Relaxed structures from a DFT study of VP2 (C2/m)

They can include metastable forms and reference structures, such as a clean host or a free molecule. Learned potentials proposed many of the starting structures, and made any amorphous part.

A crystal (VP2), relaxed in rev-vdW-DF2:
{"group": "C2/m", "cell": {"a": 8.466, "b": 3.107, "c": 7.149, "beta": 119.3}, "sites": [["P", "4i", 0.0989, 0.5, 0.3991], ["P", "4i", 0.1422, 0, 0.0303], ["V", "4i", 0.1566, 0, 0.6978]]}
